Relaxed structures from a DFT study of a neutral P atom on Ge's site in H-covered Ge(001)-2×1

They can include metastable forms and reference structures, such as a clean host or a free molecule. Learned potentials proposed many of the starting structures, and made any amorphous part.

A slab (Ge111H24P), relaxed in r2SCAN+rVV10 with the first 32 atoms held:
136
Lattice="11.3144 0 0 0 11.3144 0 0 0 32.5" pbc="T T F"
H 3.415 0.586 6
H 9.072 0.586 6
H 5.071 2.242 6
H 10.728 2.242 6
H 0.586 3.415 6
H 6.244 3.415 6
H 2.242 5.071 6
H 7.899 5.071 6
H 3.415 6.244 6
H 9.072 6.244 6
H 5.071 7.899 6
H 10.728 7.899 6
H 0.586 9.072 6
H 6.244 9.072 6
H 2.242 10.728 6
H 7.899 10.728 6
Ge 4.243 1.414 7
Ge 9.9 1.414 7
Ge 1.414 4.243 7
Ge 7.072 4.243 7
Ge 4.243 7.072 7
Ge 9.9 7.072 7
Ge 1.414 9.9 7
Ge 7.072 9.9 7
Ge 0 0 8.414
Ge 5.657 0 8.414
Ge 2.829 2.829 8.414
Ge 8.486 2.829 8.414
Ge 0 5.657 8.414
Ge 5.657 5.657 8.414
Ge 2.829 8.486 8.414
Ge 8.486 8.486 8.414
Ge 1.414 1.414 9.818
Ge 7.071 1.414 9.824
Ge 4.243 4.243 9.824
Ge 9.9 4.243 9.818
Ge 1.414 7.071 9.824
Ge 7.072 7.072 9.818
Ge 4.243 9.9 9.818
Ge 9.9 9.9 9.825
Ge 2.829 0 11.227
Ge 8.486 0 11.239
Ge 0 2.829 11.227
Ge 5.657 2.828 11.238
Ge 2.828 5.657 11.238
Ge 8.486 5.657 11.226
Ge 0 8.486 11.239
Ge 5.657 8.486 11.226
Ge 4.238 1.41 12.645
Ge 9.905 1.419 12.645
Ge 1.41 4.238 12.645
Ge 7.076 4.248 12.643
Ge 4.248 7.076 12.643
Ge 9.895 7.067 12.644
Ge 1.419 9.905 12.645
Ge 7.067 9.896 12.644
Ge 0.007 0.007 14.059
Ge 2.82 2.821 14.06
Ge 8.492 2.837 14.057
Ge 5.665 5.665 14.058
Ge 11.307 5.65 14.058
Ge 2.837 8.492 14.057
Ge 8.478 8.479 14.058
Ge 5.65 11.308 14.059
Ge 7.071 1.416 15.448
Ge 4.243 4.243 15.447
Ge 1.416 7.071 15.448
Ge 9.9 9.9 15.448
Ge 1.413 1.414 15.497
Ge 9.899 4.243 15.494
Ge 7.072 7.072 15.496
Ge 4.243 9.899 15.494
Ge 8.487 0.002 16.852
Ge 5.656 2.829 16.854
Ge 11.311 2.829 16.921
Ge 2.829 5.656 16.854
Ge 8.487 5.658 16.922
Ge 0.002 8.487 16.852
Ge 5.658 8.487 16.922
Ge 2.829 11.311 16.921
Ge 4.265 1.438 18.298
Ge 9.876 1.388 18.302
Ge 7.048 4.217 18.299
Ge 1.438 4.265 18.298
Ge 4.217 7.048 18.299
Ge 9.93 7.096 18.298
Ge 1.388 9.876 18.302
Ge 7.096 9.93 18.298
Ge 5.692 0.041 19.717
Ge 8.448 2.791 19.716
Ge 2.851 2.852 19.713
Ge 5.621 5.621 19.711
Ge 0.041 5.692 19.717
Ge 2.791 8.448 19.716
Ge 8.53 8.53 19.707
Ge 11.283 11.283 19.721
Ge 1.411 1.411 21.047
Ge 9.913 4.229 21.019
Ge 7.078 7.078 21.007
Ge 4.229 9.913 21.019
Ge 7.071 1.418 21.238
Ge 4.234 4.234 21.209
Ge 1.418 7.071 21.238
Ge 9.905 9.905 21.231
Ge 11.31 2.827 22.423
Ge 8.51 5.673 22.371
Ge 5.673 8.51 22.371
Ge 2.827 11.31 22.423
Ge 8.496 0.008 22.696
Ge 5.619 2.819 22.689
Ge 2.819 5.619 22.689
Ge 0.008 8.496 22.696
Ge 7.184 4.325 23.919
Ge 4.325 7.184 23.919
Ge 4.142 1.324 24
Ge 9.977 1.511 23.996
Ge 1.324 4.142 24
Ge 9.839 6.961 23.964
Ge 6.961 9.838 23.964
Ge 1.511 9.977 23.996
P 6.245 6.245 25.02
Ge 7.938 7.937 25.168
Ge 0.531 0.531 25.266
Ge 2.282 2.282 25.268
Ge 9.022 3.393 25.276
Ge 10.788 5.122 25.268
Ge 3.393 9.022 25.276
Ge 5.122 10.787 25.268
H 5.92 5.92 26.358
H 0.146 0.146 26.705
H 2.668 2.668 26.708
H 8.588 3.023 26.705
H 11.152 5.535 26.704
H 8.089 8.089 26.692
H 3.023 8.588 26.705
H 5.535 11.152 26.704

A slab (Ge111H24P), relaxed in r2SCAN+rVV10 with the first 32 atoms held:
136
Lattice="11.3144 0 0 0 11.3144 0 0 0 32.5" pbc="T T F"
H 3.415 0.586 6
H 9.072 0.586 6
H 5.071 2.242 6
H 10.728 2.242 6
H 0.586 3.415 6
H 6.244 3.415 6
H 2.242 5.071 6
H 7.899 5.071 6
H 3.415 6.244 6
H 9.072 6.244 6
H 5.071 7.899 6
H 10.728 7.899 6
H 0.586 9.072 6
H 6.244 9.072 6
H 2.242 10.728 6
H 7.899 10.728 6
Ge 4.243 1.414 7
Ge 9.9 1.414 7
Ge 1.414 4.243 7
Ge 7.072 4.243 7
Ge 4.243 7.072 7
Ge 9.9 7.072 7
Ge 1.414 9.9 7
Ge 7.072 9.9 7
Ge 0 0 8.414
Ge 5.657 0 8.414
Ge 2.829 2.829 8.414
Ge 8.486 2.829 8.414
Ge 0 5.657 8.414
Ge 5.657 5.657 8.414
Ge 2.829 8.486 8.414
Ge 8.486 8.486 8.414
Ge 1.414 1.414 9.818
Ge 7.072 1.414 9.824
Ge 4.243 4.243 9.824
Ge 9.9 4.243 9.818
Ge 1.414 7.071 9.824
Ge 7.072 7.071 9.818
Ge 4.243 9.9 9.818
Ge 9.9 9.9 9.824
Ge 2.829 0 11.227
Ge 8.486 0 11.238
Ge 0 2.829 11.227
Ge 5.657 2.828 11.238
Ge 2.829 5.657 11.239
Ge 8.486 5.657 11.227
Ge 0.001 8.486 11.238
Ge 5.658 8.485 11.227
Ge 4.239 1.41 12.644
Ge 9.906 1.419 12.644
Ge 1.41 4.238 12.645
Ge 7.076 4.247 12.644
Ge 4.248 7.076 12.645
Ge 9.896 7.067 12.644
Ge 1.42 9.905 12.645
Ge 7.067 9.895 12.645
Ge 0.008 0.008 14.059
Ge 2.822 2.821 14.058
Ge 8.493 2.835 14.058
Ge 5.664 5.664 14.058
Ge 11.308 5.651 14.059
Ge 2.837 8.494 14.059
Ge 8.48 8.479 14.059
Ge 5.651 11.307 14.058
Ge 7.073 1.412 15.45
Ge 1.415 7.072 15.449
Ge 9.901 9.901 15.449
Ge 1.415 1.416 15.496
Ge 4.242 4.244 15.45
Ge 9.901 4.242 15.494
Ge 7.072 7.072 15.494
Ge 4.245 9.9 15.496
Ge 2.829 -0.001 16.92
Ge 0.001 2.83 16.921
Ge 5.656 2.826 16.853
Ge 2.827 5.658 16.857
Ge 8.486 5.657 16.917
Ge 0.002 8.487 16.854
Ge 5.66 8.486 16.921
Ge 8.487 11.313 16.857
Ge 4.267 1.438 18.301
Ge 9.881 1.389 18.298
Ge 7.047 4.217 18.295
Ge 1.439 4.266 18.304
Ge 4.218 7.051 18.298
Ge 9.924 7.095 18.296
Ge 1.391 9.876 18.302
Ge 7.096 9.924 18.304
Ge 5.687 0.033 19.72
Ge 8.447 2.788 19.708
Ge 2.862 2.857 19.72
Ge 5.618 5.618 19.708
Ge 0.033 5.697 19.717
Ge 2.797 8.454 19.719
Ge 8.526 8.518 19.717
Ge 11.283 11.282 19.719
Ge 1.42 1.41 21.038
Ge 9.907 4.223 21.019
Ge 7.052 7.078 21.019
Ge 4.24 9.905 21.038
Ge 7.074 1.412 21.226
Ge 4.242 4.245 21.226
Ge 1.417 7.074 21.226
Ge 9.904 9.902 21.226
Ge 2.845 0.016 22.42
Ge 0 2.821 22.408
Ge 8.528 5.698 22.372
Ge 5.651 8.486 22.408
Ge 5.662 2.833 22.696
Ge 2.815 5.643 22.683
Ge 0.024 8.509 22.681
Ge 8.473 11.299 22.683
P 7.229 4.399 23.86
Ge 4.162 1.333 24.019
Ge 9.956 1.502 23.959
Ge 1.325 4.145 23.981
Ge 9.84 7.011 23.964
Ge 4.331 7.127 23.958
Ge 6.975 9.81 23.982
Ge 1.515 10 23.983
Ge 8.983 3.435 25.148
Ge 6.264 6.154 25.148
Ge 10.775 5.141 25.218
Ge 7.97 7.946 25.219
Ge 0.514 0.55 25.254
Ge 2.279 2.292 25.264
Ge 3.379 8.999 25.254
Ge 5.122 10.764 25.264
H 8.353 3.142 26.519
H 5.972 5.523 26.519
H 0.129 0.16 26.692
H 2.645 2.687 26.704
H 11.079 5.482 26.686
H 8.311 8.249 26.686
H 2.989 8.613 26.691
H 5.517 11.13 26.705

A slab (Ge111H24P), relaxed in r2SCAN+rVV10 with the first 32 atoms held:
136
Lattice="11.3144 0 0 0 11.3144 0 0 0 32.5" pbc="T T F"
H 3.415 0.586 6
H 9.072 0.586 6
H 5.071 2.242 6
H 10.728 2.242 6
H 0.586 3.415 6
H 6.244 3.415 6
H 2.242 5.071 6
H 7.899 5.071 6
H 3.415 6.244 6
H 9.072 6.244 6
H 5.071 7.899 6
H 10.728 7.899 6
H 0.586 9.072 6
H 6.244 9.072 6
H 2.242 10.728 6
H 7.899 10.728 6
Ge 4.243 1.414 7
Ge 9.9 1.414 7
Ge 1.414 4.243 7
Ge 7.072 4.243 7
Ge 4.243 7.072 7
Ge 9.9 7.072 7
Ge 1.414 9.9 7
Ge 7.072 9.9 7
Ge 0 0 8.414
Ge 5.657 0 8.414
Ge 2.829 2.829 8.414
Ge 8.486 2.829 8.414
Ge 0 5.657 8.414
Ge 5.657 5.657 8.414
Ge 2.829 8.486 8.414
Ge 8.486 8.486 8.414
Ge 1.414 1.414 9.817
Ge 7.071 1.415 9.825
Ge 4.244 4.242 9.825
Ge 9.9 4.243 9.817
Ge 1.414 7.071 9.825
Ge 7.072 7.071 9.817
Ge 4.243 9.9 9.817
Ge 9.9 9.9 9.825
Ge 2.828 -0.001 11.225
Ge 8.486 0 11.238
Ge 0 2.829 11.225
Ge 5.657 2.829 11.242
Ge 2.829 5.657 11.238
Ge 8.487 5.658 11.225
Ge 0 8.486 11.24
Ge 5.657 8.486 11.225
Ge 4.236 1.407 12.645
Ge 9.905 1.42 12.643
Ge 1.409 4.237 12.643
Ge 7.079 4.25 12.645
Ge 4.249 7.076 12.643
Ge 9.895 7.066 12.645
Ge 1.42 9.905 12.645
Ge 7.066 9.895 12.643
Ge 0.007 0.009 14.058
Ge 2.818 2.819 14.058
Ge 8.496 2.838 14.058
Ge 11.308 5.648 14.058
Ge 5.667 5.668 14.058
Ge 2.838 8.492 14.058
Ge 8.477 8.479 14.058
Ge 5.648 11.303 14.058
Ge 7.071 1.415 15.44
Ge 4.244 4.242 15.441
Ge 1.415 7.071 15.446
Ge 9.9 9.901 15.446
Ge 1.409 1.415 15.499
Ge 9.906 4.242 15.5
Ge 7.071 7.077 15.5
Ge 4.244 9.894 15.499
Ge 8.483 0.003 16.845
Ge 5.657 2.828 16.844
Ge 2.832 5.654 16.846
Ge 0 8.486 16.849
Ge 0 2.828 16.937
Ge 8.491 5.662 16.917
Ge 5.657 8.486 16.937
Ge 2.824 11.309 16.917
Ge 4.266 1.437 18.285
Ge 9.863 1.384 18.304
Ge 7.049 4.22 18.285
Ge 1.453 4.273 18.305
Ge 4.213 7.033 18.305
Ge 9.929 7.099 18.3
Ge 1.387 9.872 18.3
Ge 7.102 9.938 18.305
Ge 5.674 0.041 19.716
Ge 2.87 2.845 19.716
Ge 8.445 2.811 19.716
Ge 5.64 5.616 19.716
Ge 0.044 5.696 19.713
Ge 2.79 8.442 19.712
Ge 8.525 8.529 19.713
Ge 11.271 11.275 19.712
Ge 1.401 1.415 21.016
Ge 9.914 4.242 21.016
Ge 7.071 7.085 21.016
Ge 4.244 9.887 21.016
Ge 7.055 1.431 21.236
Ge 4.26 4.226 21.236
Ge 1.42 7.066 21.235
Ge 9.895 9.906 21.235
Ge 0 2.828 22.401
Ge 8.495 5.667 22.361
Ge 5.657 8.486 22.401
Ge 2.819 11.305 22.361
Ge 8.48 0.006 22.715
P 5.657 2.828 22.67
Ge 2.835 5.65 22.714
Ge 0 8.486 22.706
Ge 4.153 1.324 23.908
Ge 7.162 4.333 23.908
Ge 10.003 1.494 23.978
Ge 1.312 4.162 23.977
Ge 9.8 6.971 23.962
Ge 4.324 7.173 23.977
Ge 6.991 9.797 23.977
Ge 1.515 10 23.962
Ge 0.57 0.552 25.232
Ge 2.318 2.314 25.21
Ge 8.998 3.344 25.211
Ge 10.746 5.105 25.231
Ge 6.173 6.168 25.211
Ge 7.934 7.917 25.231
Ge 3.381 9.055 25.231
Ge 5.143 10.803 25.21
H 2.75 2.678 26.64
H 8.566 2.979 26.641
H 5.809 5.737 26.641
H 5.507 11.235 26.64
H 0.212 0.175 26.679
H 11.104 5.483 26.678
H 8.312 8.275 26.678
H 3.003 8.697 26.678

A slab (Ge111H24P), relaxed in r2SCAN+rVV10 with the first 32 atoms held:
136
Lattice="11.3144 0 0 0 11.3144 0 0 0 32.5" pbc="T T F"
H 3.415 0.586 6
H 9.072 0.586 6
H 5.071 2.242 6
H 10.728 2.242 6
H 0.586 3.415 6
H 6.244 3.415 6
H 2.242 5.071 6
H 7.899 5.071 6
H 3.415 6.244 6
H 9.072 6.244 6
H 5.071 7.899 6
H 10.728 7.899 6
H 0.586 9.072 6
H 6.244 9.072 6
H 2.242 10.728 6
H 7.899 10.728 6
Ge 4.243 1.414 7
Ge 9.9 1.414 7
Ge 1.414 4.243 7
Ge 7.072 4.243 7
Ge 4.243 7.072 7
Ge 9.9 7.072 7
Ge 1.414 9.9 7
Ge 7.072 9.9 7
Ge 0 0 8.414
Ge 5.657 0 8.414
Ge 2.829 2.829 8.414
Ge 8.486 2.829 8.414
Ge 0 5.657 8.414
Ge 5.657 5.657 8.414
Ge 2.829 8.486 8.414
Ge 8.486 8.486 8.414
Ge 1.414 1.414 9.819
Ge 7.072 1.414 9.823
Ge 4.243 4.243 9.823
Ge 9.899 4.244 9.819
Ge 1.415 7.071 9.823
Ge 7.073 7.07 9.819
Ge 4.243 9.9 9.819
Ge 9.9 9.9 9.823
Ge 2.829 0 11.228
Ge 8.486 0 11.237
Ge -0.001 2.829 11.226
Ge 5.657 2.828 11.237
Ge 2.829 5.657 11.237
Ge 8.486 5.657 11.232
Ge 0.001 8.486 11.237
Ge 5.658 8.485 11.226
Ge 4.239 1.41 12.645
Ge 9.904 1.419 12.642
Ge 1.41 4.239 12.643
Ge 7.073 4.244 12.646
Ge 4.248 7.075 12.642
Ge 9.899 7.07 12.646
Ge 1.418 9.904 12.645
Ge 7.068 9.895 12.642
Ge 0.006 0.009 14.057
Ge 2.82 2.823 14.057
Ge 8.491 2.831 14.059
Ge 5.66 5.662 14.059
Ge 11.311 5.652 14.06
Ge 2.838 8.492 14.057
Ge 8.481 8.483 14.059
Ge 5.651 11.305 14.057
Ge 1.414 1.415 15.492
Ge 7.072 1.406 15.453
Ge 4.235 4.244 15.453
Ge 9.9 4.243 15.488
Ge 1.422 7.071 15.453
Ge 7.072 7.071 15.488
Ge 4.244 9.899 15.492
Ge 9.899 9.908 15.453
Ge 5.651 2.822 16.848
Ge 0.007 8.492 16.848
Ge 2.829 0 16.915
Ge 8.486 0 16.873
Ge 11.311 2.832 16.913
Ge 2.829 5.657 16.874
Ge 8.486 5.657 16.912
Ge 5.661 8.482 16.913
Ge 4.264 1.435 18.298
Ge 9.881 1.407 18.307
Ge 7.044 4.216 18.284
Ge 1.422 4.262 18.308
Ge 4.235 7.052 18.307
Ge 9.927 7.098 18.284
Ge 1.394 9.88 18.298
Ge 7.091 9.908 18.308
Ge 5.687 0.026 19.711
Ge 8.426 2.799 19.721
Ge 2.854 2.859 19.711
Ge 5.627 5.598 19.721
Ge 0.03 5.717 19.721
Ge 2.803 8.456 19.711
Ge 8.545 8.516 19.721
Ge 11.284 11.289 19.711
Ge 1.408 1.421 21.031
Ge 9.886 4.257 21.029
Ge 7.085 7.058 21.029
Ge 4.249 9.894 21.032
Ge 7.065 1.398 21.221
Ge 4.226 4.237 21.221
Ge 1.431 7.078 21.221
Ge 9.906 9.918 21.221
Ge 2.828 0 22.417
Ge 11.306 2.837 22.426
P 8.485 5.657 22.367
Ge 5.665 8.478 22.426
Ge 8.486 0 22.688
Ge 5.645 2.816 22.654
Ge 2.828 5.657 22.688
Ge 0.012 8.498 22.654
Ge 7.179 4.351 23.874
Ge 9.792 6.964 23.874
Ge 4.157 1.329 23.989
Ge 9.985 1.488 23.982
Ge 1.34 4.158 23.981
Ge 4.316 7.157 23.982
Ge 6.986 9.827 23.981
Ge 1.499 9.986 23.989
Ge 9.018 3.384 25.18
Ge 10.759 5.125 25.18
Ge 6.213 6.19 25.18
Ge 7.953 7.931 25.18
Ge 0.538 0.54 25.253
Ge 2.29 2.291 25.252
Ge 3.367 9.025 25.252
Ge 5.119 10.776 25.252
H 8.52 3.08 26.602
H 11.065 5.624 26.601
H 5.908 5.691 26.602
H 8.453 8.236 26.601
H 0.15 0.162 26.692
H 2.668 2.68 26.691
H 2.989 8.635 26.691
H 5.508 11.154 26.691

A slab (Ge111H24P), relaxed in r2SCAN+rVV10 with the first 32 atoms held:
136
Lattice="11.3144 0 0 0 11.3144 0 0 0 32.5" pbc="T T F"
H 3.415 0.586 6
H 9.072 0.586 6
H 5.071 2.242 6
H 10.728 2.242 6
H 0.586 3.415 6
H 6.244 3.415 6
H 2.242 5.071 6
H 7.899 5.071 6
H 3.415 6.244 6
H 9.072 6.244 6
H 5.071 7.899 6
H 10.728 7.899 6
H 0.586 9.072 6
H 6.244 9.072 6
H 2.242 10.728 6
H 7.899 10.728 6
Ge 4.243 1.414 7
Ge 9.9 1.414 7
Ge 1.414 4.243 7
Ge 7.072 4.243 7
Ge 4.243 7.072 7
Ge 9.9 7.072 7
Ge 1.414 9.9 7
Ge 7.072 9.9 7
Ge 0 0 8.414
Ge 5.657 0 8.414
Ge 2.829 2.829 8.414
Ge 8.486 2.829 8.414
Ge 0 5.657 8.414
Ge 5.657 5.657 8.414
Ge 2.829 8.486 8.414
Ge 8.486 8.486 8.414
Ge 1.414 1.414 9.817
Ge 7.072 1.414 9.825
Ge 4.243 4.243 9.826
Ge 9.9 4.243 9.817
Ge 1.414 7.072 9.825
Ge 7.072 7.071 9.817
Ge 4.243 9.9 9.817
Ge 9.9 9.9 9.825
Ge 2.829 0 11.225
Ge 8.486 0 11.24
Ge 0 2.829 11.225
Ge 5.659 2.827 11.24
Ge 2.828 5.658 11.24
Ge 8.486 5.658 11.225
Ge 0 8.486 11.24
Ge 5.658 8.486 11.225
Ge 4.239 1.406 12.644
Ge 9.906 1.42 12.644
Ge 1.406 4.239 12.645
Ge 7.08 4.247 12.645
Ge 4.247 7.08 12.645
Ge 9.895 7.065 12.645
Ge 1.421 9.905 12.644
Ge 7.066 9.894 12.644
Ge 0.009 0.008 14.058
Ge 2.821 2.82 14.054
Ge 8.498 2.837 14.062
Ge 11.302 5.648 14.062
Ge 5.666 5.666 14.054
Ge 2.838 8.498 14.062
Ge 8.478 8.477 14.058
Ge 5.649 11.302 14.062
Ge 7.075 1.411 15.442
Ge 4.243 4.243 15.439
Ge 1.411 7.075 15.442
Ge 9.901 9.9 15.445
Ge 1.417 1.416 15.495
Ge 9.901 4.242 15.511
Ge 7.07 7.07 15.496
Ge 4.244 9.9 15.511
Ge 8.487 -0.001 16.85
Ge 5.659 2.828 16.839
Ge 2.828 5.658 16.839
Ge 2.824 0.009 16.932
Ge 0.009 2.823 16.933
Ge 8.478 5.662 16.933
Ge -0.001 8.487 16.85
Ge 5.663 8.477 16.933
Ge 4.287 1.444 18.3
Ge 9.876 1.385 18.299
Ge 7.043 4.199 18.3
Ge 1.444 4.286 18.301
Ge 4.2 7.042 18.3
Ge 9.925 7.1 18.3
Ge 1.386 9.876 18.299
Ge 7.101 9.924 18.3
Ge 5.694 0.03 19.714
Ge 8.457 2.792 19.714
Ge 2.874 2.874 19.719
Ge 5.613 5.612 19.719
Ge 0.03 5.693 19.714
Ge 2.793 8.457 19.714
Ge 8.518 8.518 19.714
Ge 11.283 11.283 19.714
Ge 1.42 1.42 21.034
Ge 9.9 4.243 21.026
Ge 7.066 7.066 21.034
Ge 4.243 9.901 21.026
Ge 7.057 1.429 21.215
P 4.243 4.243 21.198
Ge 1.429 7.057 21.215
Ge 9.9 9.9 21.237
Ge 11.308 2.822 22.397
Ge 8.493 5.664 22.397
Ge 5.664 8.493 22.397
Ge 2.822 11.308 22.397
Ge 8.474 0.012 22.692
Ge 5.626 2.86 22.68
Ge 2.861 5.625 22.681
Ge 0.012 8.474 22.692
Ge 4.127 1.331 23.966
Ge 9.983 1.497 23.967
Ge 1.331 4.126 23.966
Ge 7.155 4.36 23.966
Ge 9.818 6.989 23.966
Ge 4.36 7.156 23.967
Ge 6.989 9.818 23.966
Ge 1.498 9.983 23.966
Ge 0.519 0.519 25.235
Ge 2.272 2.271 25.25
Ge 9.019 3.365 25.217
Ge 10.781 5.12 25.217
Ge 6.215 6.215 25.249
Ge 7.967 7.967 25.235
Ge 3.366 9.02 25.217
Ge 5.121 10.782 25.217
H 0.131 0.131 26.671
H 2.663 2.662 26.683
H 8.638 2.988 26.658
H 11.162 5.497 26.658
H 5.824 5.824 26.683
H 8.356 8.356 26.67
H 2.989 8.639 26.658
H 5.498 11.163 26.659

A slab (Ge111H24P), relaxed in r2SCAN+rVV10 with the first 32 atoms held:
136
Lattice="11.3144 0 0 0 11.3144 0 0 0 32.5" pbc="T T F"
H 3.415 0.586 6
H 9.072 0.586 6
H 5.071 2.242 6
H 10.728 2.242 6
H 0.586 3.415 6
H 6.244 3.415 6
H 2.242 5.071 6
H 7.899 5.071 6
H 3.415 6.244 6
H 9.072 6.244 6
H 5.071 7.899 6
H 10.728 7.899 6
H 0.586 9.072 6
H 6.244 9.072 6
H 2.242 10.728 6
H 7.899 10.728 6
Ge 4.243 1.414 7
Ge 9.9 1.414 7
Ge 1.414 4.243 7
Ge 7.072 4.243 7
Ge 4.243 7.072 7
Ge 9.9 7.072 7
Ge 1.414 9.9 7
Ge 7.072 9.9 7
Ge 0 0 8.414
Ge 5.657 0 8.414
Ge 2.829 2.829 8.414
Ge 8.486 2.829 8.414
Ge 0 5.657 8.414
Ge 5.657 5.657 8.414
Ge 2.829 8.486 8.414
Ge 8.486 8.486 8.414
Ge 1.414 1.414 9.819
Ge 7.072 1.414 9.823
Ge 4.243 4.243 9.823
Ge 9.9 4.243 9.818
Ge 1.414 7.071 9.823
Ge 7.072 7.071 9.821
Ge 4.243 9.9 9.818
Ge 9.9 9.9 9.823
Ge 2.829 0 11.228
Ge 8.486 0 11.237
Ge 0 2.829 11.228
Ge 5.657 2.828 11.236
Ge 2.828 5.657 11.237
Ge 8.488 5.655 11.229
Ge 0 8.486 11.236
Ge 5.655 8.488 11.229
Ge 4.24 1.41 12.644
Ge 9.903 1.419 12.644
Ge 1.41 4.241 12.644
Ge 7.078 4.242 12.645
Ge 4.242 7.078 12.644
Ge 9.901 7.065 12.645
Ge 1.419 9.903 12.644
Ge 7.066 9.9 12.644
Ge 0.007 0.007 14.056
Ge 2.822 2.822 14.055
Ge 8.492 2.83 14.064
Ge 5.664 5.664 14.051
Ge 11.313 5.651 14.065
Ge 2.83 8.492 14.065
Ge 8.479 8.479 14.051
Ge 5.652 11.313 14.064
Ge 4.245 4.245 15.443
Ge 9.898 9.898 15.443
Ge 1.414 1.415 15.49
Ge 7.071 1.414 15.468
Ge 9.903 4.239 15.491
Ge 1.414 7.072 15.468
Ge 7.072 7.072 15.486
Ge 4.24 9.904 15.491
Ge 2.827 0.002 16.916
Ge 0.002 2.827 16.916
Ge 5.652 2.843 16.864
Ge 2.843 5.652 16.865
Ge 8.485 5.657 16.907
Ge 5.657 8.486 16.908
Ge 11.3 8.492 16.865
Ge 8.491 11.3 16.864
Ge 4.262 1.442 18.294
Ge 9.88 1.387 18.294
Ge 7.064 4.23 18.305
Ge 1.442 4.263 18.295
Ge 4.229 7.065 18.305
Ge 9.913 7.079 18.305
Ge 1.387 9.881 18.294
Ge 7.078 9.914 18.305
Ge 5.692 0.046 19.708
Ge 8.45 2.784 19.708
Ge 2.865 2.865 19.711
Ge 5.635 5.635 19.739
Ge 0.045 5.693 19.708
Ge 2.783 8.451 19.708
Ge 8.508 8.509 19.739
Ge 11.278 11.278 19.71
Ge 1.413 1.415 21.023
Ge 9.893 4.249 20.998
P 7.071 7.072 21.017
Ge 4.248 9.895 20.998
Ge 7.071 1.415 21.228
Ge 4.239 4.241 21.242
Ge 1.414 7.072 21.228
Ge 9.902 9.904 21.242
Ge 11.306 2.837 22.403
Ge 8.462 5.681 22.369
Ge 5.68 8.463 22.368
Ge 2.836 11.308 22.403
Ge 8.494 0.011 22.685
Ge 5.648 2.819 22.685
Ge 2.818 5.649 22.685
Ge 0.01 8.496 22.685
Ge 7.129 4.346 23.941
Ge 9.797 7.014 23.94
Ge 4.345 7.13 23.941
Ge 7.013 9.798 23.94
Ge 4.154 1.325 23.973
Ge 9.987 1.505 23.974
Ge 1.324 4.156 23.973
Ge 1.503 9.989 23.973
Ge 0.537 0.539 25.238
Ge 2.29 2.292 25.238
Ge 9.007 3.388 25.192
Ge 10.756 5.136 25.192
Ge 6.195 6.197 25.235
Ge 7.947 7.948 25.234
Ge 3.386 9.009 25.192
Ge 5.135 10.757 25.192
H 8.578 3.047 26.629
H 11.098 5.566 26.628
H 3.044 8.579 26.628
H 5.564 11.099 26.628
H 0.153 0.154 26.676
H 2.676 2.677 26.676
H 5.801 5.803 26.667
H 8.341 8.343 26.666
